Relaxed surfaces of K2Zn2HgSiTe6 (C2/c)

Miller indices refer to the conventional cell with roughly a = 12.1 Å, b = 12.2 Å, c = 22.4 Å, beta = 97.5°. A slab's termination, or an adsorbate's site, needn't be the most stable one. Unless it was free, the lattice is the bulk crystal's, which may come from another functional.

A (001) slab (4 Hg, 8 K, 4 Si, 24 Te and 8 Zn atoms), relaxed in r2SCAN:
48
Lattice="8.635 0 0 -0.073 8.6347 0 0 0 35.6584" pbc="T T F"
Te -0.012 7.366 7.721
Te 4.08 7.804 7.722
K 4.28 2.92 8.792
K 8.499 3.561 8.802
Si 2.034 7.581 9.16
Zn 6.35 7.574 9.257
Te 1.995 1.067 10.597
Te 6.589 1.135 10.649
Te 2.152 5.446 10.577
Te 6.182 5.371 10.637
Zn 8.604 1.051 12.305
Hg 4.327 1.165 12.298
Hg 8.457 5.332 12.271
Zn 4.167 5.452 12.299
Te 8.457 3.085 13.933
Te 4.314 3.428 13.942
Te 4.18 7.48 14.012
Te 8.511 7.645 13.998
Zn 2.066 3.245 15.189
Si 2.024 7.571 15.363
K 6.128 1.133 16.017
K 6.661 5.365 16.03
Te 2.309 0.997 16.789
Te 1.786 5.503 16.787
Te 6.776 3.132 18.871
Te 6.253 7.638 18.869
K 1.901 3.27 19.628
K 2.434 7.502 19.641
Si 6.538 1.064 20.295
Zn 6.497 5.39 20.47
Te 4.382 1.155 21.647
Te 0.051 0.989 21.661
Te 4.248 5.207 21.717
Te 0.105 5.55 21.725
Zn 4.395 3.182 23.36
Hg 0.105 3.302 23.388
Hg 4.235 7.47 23.36
Zn -0.042 7.584 23.353
Te 2.38 3.264 25.021
Te 1.973 7.5 25.009
Te 6.41 3.189 25.081
Te 6.567 7.568 25.061
Zn 2.212 1.061 26.401
Si 6.529 1.054 26.498
K 0.063 5.074 26.857
K 4.282 5.714 26.867
Te 4.482 0.831 27.936
Te 8.574 1.268 27.937

A (11-1) slab (8 Hg, 16 K, 8 Si, 48 Te and 16 Zn atoms), relaxed in r2SCAN:
96
Lattice="8.635 0 0 -2.1159 23.1432 0 0 0 32.6678" pbc="T T F"
Te 7.579 4.953 7.683
Te 3.433 5.025 8.121
Zn 1.137 5.982 8.405
Te 0.972 16.82 8.757
Te 5.476 17.098 9.03
K 5.697 7.492 9.244
Te 0.805 8.41 9.648
Hg 3.171 15.813 10.028
Zn -1.073 15.921 10.02
Te 3.37 20.326 10.092
K 7.528 0.133 10.16
Hg 7.399 4.343 10.309
Te -1.138 20.359 10.355
Zn 3.219 4.196 10.512
Zn 1.127 18.773 10.557
K 1.697 11.55 10.665
Si 5.413 19.007 10.733
Te 5.296 11.116 10.849
K 1.14 23.007 10.779
Te 5.278 2.619 11.052
Te 1.128 2.611 11.191
Te -0.968 14.23 11.938
Si 1.023 7.663 12.007
Te 3.199 6.342 12.17
Te 3.318 14.314 12.313
Te 7.509 6.36 12.427
Si 5.491 12.927 12.452
Te 1.3 18.226 13.097
Te 5.42 18.24 13.159
Zn 5.455 2 13.548
Si 1.078 1.831 13.593
Te 1.252 9.625 13.595
K 5.115 8.952 13.679
Hg -0.847 16.563 13.738
Zn 3.334 16.67 13.673
Te 7.672 0.359 13.848
Te 3.151 0.495 14.244
K -0.985 20.712 14.552
Zn 7.576 5.249 14.816
Hg 3.318 5.38 14.792
Te 5.712 12.284 14.876
K 0.786 12.996 14.9
K 3.27 20.875 14.969
Te 1.014 3.684 15.341
Te 5.523 3.755 15.438
Te 3.154 15.627 16.036
Zn 1.114 8.687 16.141
Te 7.496 7.421 16.306
Te -0.977 15.722 16.362
Zn 5.405 14.456 16.527
Te 3.365 7.516 16.631
Te 0.996 19.388 17.23
Te 5.505 19.459 17.327
K 3.249 2.269 17.699
K 5.733 10.147 17.767
Te 0.808 10.859 17.792
Hg 3.202 17.763 17.876
Zn -1.057 17.894 17.852
K 7.504 2.431 18.116
Te 3.369 22.648 18.424
Te -1.153 22.784 18.82
Hg 7.366 6.581 18.93
Zn 3.186 6.473 18.995
K 1.405 14.191 18.989
Te 5.267 13.518 19.073
Zn 1.064 21.143 19.119
Si 5.441 21.312 19.075
Te 1.099 4.903 19.509
Te 5.219 4.917 19.571
Si 1.029 10.216 20.216
Te -0.99 16.783 20.241
Te 3.201 8.83 20.354
Te 3.32 16.801 20.498
Te 7.487 8.914 20.73
Si 5.497 15.48 20.661
Te 5.391 20.532 21.477
Te 1.241 20.524 21.616
Te 1.223 12.027 21.819
K 5.379 0.136 21.888
Si 1.106 4.136 21.935
K 4.822 11.593 22.003
Zn 5.393 4.37 22.111
Zn 3.3 18.947 22.156
Te 7.657 2.784 22.312
Hg -0.88 18.801 22.358
K -1.009 23.01 22.508
Te 3.149 2.817 22.576
Zn 7.592 7.222 22.648
Hg 3.348 7.33 22.639
Te 5.714 14.733 23.02
K 0.822 15.651 23.424
Te 1.043 6.045 23.638
Te 5.547 6.323 23.91
Zn 5.383 17.161 24.262
Te 3.086 18.118 24.547
Te -1.06 18.19 24.985

A (110) slab (8 Hg, 16 K, 8 Si, 48 Te and 16 Zn atoms), relaxed in r2SCAN:
96
Lattice="8.635 0 0 -2.0429 22.2852 0 0 0 32.0892" pbc="T T F"
Te 5.248 4.368 7.467
Te 1.104 4.175 7.77
K 6.947 11.861 8.16
Te 1.367 10.411 8.439
Zn 3.201 5.504 8.517
Hg 7.424 5.666 8.501
Te 3.206 15.515 8.457
Te -0.921 15.293 8.92
Te 7.609 1.228 9.442
Zn 5.336 14.647 9.451
Zn 5.404 2.861 9.64
Si 1.022 2.647 9.812
Te 3.135 1.263 9.859
Te 3.354 7.499 10.105
K 3.277 20.689 10.106
Si 1.221 8.918 10.35
K -1.042 20.86 10.344
Te 7.597 7.662 10.354
K 1.531 13.196 10.595
Hg 3.157 16.476 11.008
Te 5.098 12.411 11.064
Zn -1.035 16.639 11.114
Te 1.017 18.299 11.289
Te 5.494 18.323 11.451
Te 0.995 3.894 12.03
Te 5.585 3.911 12.004
Zn 7.585 5.616 12.138
Hg 3.375 5.603 12.248
Te 1.344 10.03 12.605
K 5.069 9.313 12.715
Si 5.453 13.577 13.238
Te -1.016 14.908 13.171
Te 3.293 14.924 13.426
Zn 1.155 19.392 13.631
Te 3.417 21.043 13.649
K 3.278 1.692 13.732
Si 5.484 19.579 13.655
Te -1.091 21.029 13.938
K 7.49 1.621 14.187
Te 7.433 6.976 14.345
Zn 1.058 8.213 14.599
Te 3.281 6.884 14.706
Te 5.689 11.919 15.116
K 0.874 12.661 15.165
Hg -0.926 16.338 15.624
Zn 3.352 16.483 15.562
Te 5.419 18.127 15.748
Te 1.286 18.063 15.836
Te 1.1 3.36 16.341
Te 5.233 3.424 16.253
Zn 3.167 5.004 16.527
Hg 7.446 5.149 16.465
K 5.646 8.826 16.924
Te 0.831 9.568 16.973
Te 3.238 14.603 17.383
Zn 5.462 13.274 17.491
Te -0.914 14.511 17.744
K -0.971 19.866 17.902
Te 7.61 0.458 18.152
Te 3.102 0.444 18.441
Si 1.035 1.908 18.434
K 3.241 19.795 18.358
Zn 5.364 2.094 18.459
Te 3.226 6.563 18.663
Te 7.535 6.579 18.918
Si 1.066 7.91 18.851
K 1.451 12.174 19.374
Te 5.175 11.457 19.484
Hg 3.145 15.884 19.841
Zn -1.065 15.871 19.951
Te 0.934 17.576 20.085
Te 5.524 17.593 20.06
Te 1.026 3.163 20.638
Te 5.502 3.188 20.8
Zn 7.555 4.848 20.976
Te 1.421 9.076 21.025
Hg 3.362 5.011 21.082
K 4.988 8.291 21.494
K 7.561 0.627 21.745
Si 5.299 12.569 21.74
Te -1.077 13.825 21.735
K 3.242 0.798 21.984
Te 3.165 13.988 21.984
Te 3.384 20.224 22.23
Si 5.497 18.84 22.277
Zn 1.115 18.626 22.449
Zn 1.183 6.84 22.639
Te -1.09 20.259 22.647
Te 7.44 6.194 23.17
Te 3.314 5.972 23.632
Hg -0.905 15.821 23.588
Zn 3.319 15.982 23.573
Te 5.152 11.076 23.65
K -0.428 9.625 23.929
Te 5.415 17.312 24.319
Te 1.271 17.119 24.622

A (11-3) slab (8 Hg, 16 K, 8 Si, 48 Te and 16 Zn atoms), relaxed in r2SCAN with the first 36 atoms held:
96
Lattice="8.635 0 0 -2.2618 32.5718 0 0 0 27.4798" pbc="T T F"
K 0.796 16.741 11.709
Te -0.988 19.851 11.728
Te 0.882 31.937 11.718
Hg 3.134 22.353 11.834
Si 1 10.656 11.892
Zn -1.134 22.454 11.902
Te 1.193 13.141 12.242
Te 5.672 16.129 12.162
Zn 5.404 18.869 12.534
Hg 7.424 6.908 12.616
Zn 3.145 7.016 12.692
Te 3.164 9.668 12.816
Te 7.485 9.776 12.947
K 5.026 12.719 12.897
K -1.108 29.503 13.361
Te 5.253 26.75 13.557
K 3.251 2.628 13.732
Te 1.212 26.782 13.662
K 3.122 29.943 13.748
Te 5.161 5.79 13.817
Te 1.12 5.822 13.923
K 7.482 3.069 14.119
Te -1.112 22.796 14.533
K 1.347 19.853 14.582
Te 3.21 22.904 14.664
Zn 3.228 25.555 14.788
Zn 0.97 13.703 14.945
Hg -1.051 25.664 14.864
Te 5.18 19.43 15.238
Te 0.701 16.443 15.317
Zn 7.507 10.118 15.578
Hg 3.239 10.219 15.646
Si 5.374 21.915 15.588
Te 5.492 0.635 15.762
Te 7.361 12.72 15.752
K 5.577 15.831 15.771
Te 1.423 20.123 7.351
Te -1.273 32.433 8.049
K 3.005 23.08 8.068
Te 3.76 16.612 8.308
Te -0.828 16.24 8.586
K 1.857 13.727 8.753
K 5.345 29.734 8.896
Zn 2.98 18.932 8.978
Hg -0.346 18.952 9.113
Te 5.536 2.315 9.15
Te 0.793 10.112 9.445
Te 5.345 13.138 9.39
Te 7.311 6.318 9.738
Si 5.62 15.593 9.687
Zn 0.91 7.533 9.77
K 5.684 9.79 9.8
Zn 7.546 3.786 9.908
Hg 3.484 3.995 9.895
Te 3.322 27.04 9.949
Te 3.301 6.702 10.029
Te -1.224 27.309 10.247
Si 1.039 0.286 10.389
Te 5.457 23.597 10.625
Te 0.883 23.527 10.651
Zn 5.384 0.369 10.827
Te 1.047 2.79 11.018
Zn 1.048 26.035 11.148
Si 5.367 26.086 11.073
Te 3.162 19.595 11.482
Te 5.373 32.022 11.813
Te 1.001 0.55 15.667
Te 3.211 12.977 15.998
Zn 5.325 6.536 16.332
Si 1.006 6.486 16.407
Te 5.326 29.782 16.462
Zn 0.989 32.203 16.653
Te 5.49 9.045 16.828
Te 0.916 8.975 16.855
Si 5.334 32.285 17.09
Te 7.597 5.263 17.233
Te 3.052 5.532 17.53
Te 3.072 25.87 17.451
Hg 2.89 28.577 17.584
Zn -1.173 28.786 17.572
K 0.689 22.781 17.679
Zn 5.463 25.039 17.709
Te -0.937 26.254 17.742
Si 0.753 16.979 17.793
Te 5.581 22.46 18.035
Te 1.028 19.434 18.089
Te 0.837 30.257 18.33
Hg 6.719 13.62 18.366
Zn 3.393 13.639 18.502
K 1.028 2.838 18.583
K 4.516 18.844 18.727
Te 7.201 16.332 18.894
Te 2.613 15.959 19.172
Te 7.646 0.139 19.431
K 3.368 9.491 19.412
Te 4.95 12.449 20.128
